Relaxed structures: GaAs0.25Sb0.75/In0.0625Al0.9375As on In0.277Al0.723As(110)

Each layer is strained to the substrate's lattice, and an alloy is one quasirandom cell.

Bulk In0.0625Al0.9375As, strained in its (110) plane (In0.0625Al0.9375As), relaxed in r2SCAN+rVV10:
{"group": "Pmm2", "cell": {"a": 7.976, "b": 8.177, "c": 11.564}, "sites": [["Al", "1a", 0, 0, 0.4993], ["Al", "1b", 0, 0.5, 0.4991], ["Al", "1b", 0, 0.5, 0.9991], ["Al", "1c", 0.5, 0, 0.4995], ["Al", "1c", 0.5, 0, 0.9998], ["Al", "1d", 0.5, 0.5, 0.4989], ["Al", "1d", 0.5, 0.5, 0.9993], ["Al", "4i", 0.2516, 0.2518, 0.2512], ["Al", "4i", 0.2523, 0.2517, 0.7472], ["As", "2e", 0.2501, 0, 0.6258], ["As", "2e", 0.2616, 0, 0.1332], ["As", "2f", 0.2499, 0.5, 0.1259], ["As", "2f", 0.2516, 0.5, 0.6238], ["As", "2g", 0, 0.2501, 0.376], ["As", "2g", 0, 0.2622, 0.8683], ["As", "2h", 0.5, 0.2498, 0.876], ["As", "2h", 0.5, 0.2513, 0.3777], ["In", "1a", 0, 0, 0.9983]]}

A superlattice of the two layers (30 Al, 40 As, 32 Ga, 2 In and 24 Sb atoms), relaxed in r2SCAN:
128
Lattice="8.177 0 0 0 11.564 0 0 0 33.3151" pbc="T T T"
Ga 3.993 0.012 0.97
As 2.023 4.305 1.031
Ga 0.092 5.802 0.986
Ga 3.987 5.771 1.031
Sb 6.15 10.14 1.04
Ga 0.088 0.091 1.111
Sb 6.146 4.299 1.084
As 2.021 10.144 1.083
Ga 1.972 2.965 3.112
As 0.071 1.434 3.187
Sb 4.053 1.422 3.166
Ga 6.242 2.824 3.238
Sb 0.055 7.265 3.165
Sb 4.029 7.26 3.183
Ga 6.127 8.727 3.203
Ga 2.045 8.911 3.239
Ga 0.114 0.09 5.276
Ga 3.971 0.018 5.369
Sb 2.029 4.306 5.373
Sb 6.153 4.324 5.385
Ga 0.024 5.886 5.366
Ga 4.068 5.851 5.359
As 2.023 10.158 5.385
Sb 6.147 10.162 5.376
Sb 0.051 1.423 7.555
Sb 4.036 1.436 7.569
Ga 6.14 2.911 7.574
Sb 0.048 7.26 7.569
Sb 4.04 7.265 7.561
Ga 6.146 8.746 7.581
Ga 2.027 8.907 7.563
Ga 2.034 3.042 7.667
Ga 0.102 5.803 9.738
Ga 3.982 5.777 9.733
As 2.023 10.155 9.744
Ga 3.985 11.557 9.733
Ga 0.098 0.066 9.796
As 2.026 4.338 9.751
Sb 6.147 4.324 9.763
Sb 6.148 10.158 9.762
As 0.072 1.439 11.838
Ga 1.968 2.964 11.809
Sb 4.052 1.437 11.892
Ga 6.245 2.82 11.911
Sb 0.057 7.267 11.902
Sb 4.031 7.276 11.865
Ga 6.134 8.723 11.916
Ga 2.042 8.911 11.904
Ga 0.107 0.108 13.918
Ga 4.077 5.844 14.016
Ga 3.982 0.037 14.091
Sb 2.03 4.31 14.076
Sb 6.15 4.324 14.065
Ga 0.014 5.891 14.103
As 2.026 10.171 14.056
Sb 6.151 10.173 14.089
Sb 0.017 1.487 16.147
Sb 4.075 7.21 16.23
Ga 2.057 8.835 16.184
Sb 4.075 1.413 16.32
Ga 6.118 3.002 16.323
Sb 0.015 7.253 16.313
Ga 6.12 8.781 16.321
Ga 2.062 3.023 16.365
As 2.047 4.334 18.44
As 6.131 4.326 18.403
Al 4.086 5.721 18.443
As 2.141 10.006 18.364
As 6.029 10.011 18.432
In 8.174 11.477 18.415
Al 0.003 5.711 18.471
Al 4.082 11.475 18.488
As 4.089 1.428 20.424
Al 2.057 2.854 20.413
Al 6.118 2.863 20.397
As 4.088 7.178 20.424
As 8.174 7.201 20.424
Al 2.056 8.587 20.374
Al 6.118 8.588 20.416
As 8.174 1.506 20.481
As 2.051 4.327 22.389
As 6.122 4.329 22.379
Al 0 5.734 22.403
Al 4.085 5.727 22.399
As 2.042 10.089 22.357
As 6.134 10.094 22.38
Al 0 11.524 22.385
Al 4.087 11.515 22.398
As 0 1.494 24.301
Al 2.056 8.607 24.35
As 4.085 1.417 24.384
Al 2.056 2.863 24.369
Al 6.118 2.861 24.359
As 0 7.203 24.383
As 4.086 7.178 24.374
Al 6.118 8.603 24.354
As 2.042 4.306 26.374
As 6.132 4.309 26.359
Al -0.001 5.734 26.367
Al 4.086 5.728 26.377
As 2.142 10.001 26.373
As 6.03 10.007 26.36
Al 4.086 11.515 26.37
In 8.175 11.51 26.405
As 4.091 1.421 28.354
Al 2.058 2.862 28.381
Al 6.115 2.876 28.371
As 4.091 7.165 28.387
As 8.172 7.198 28.354
Al 2.059 8.588 28.384
Al 6.115 8.601 28.362
As 8.171 1.505 28.508
Al 0.01 5.729 30.336
As 6.13 10.089 30.328
Al 4.078 11.507 30.334
As 2.051 4.33 30.354
As 6.124 4.33 30.357
Al 4.077 5.737 30.385
As 2.045 10.087 30.354
Al 0.009 11.504 30.406
As 4.052 1.435 32.286
Al 6.136 2.767 32.265
Al 2.038 2.872 32.33
As 0.037 7.214 32.295
Al 6.141 8.554 32.264
As 0.035 1.429 32.367
As 4.052 7.221 32.35
Al 2.035 8.67 32.379
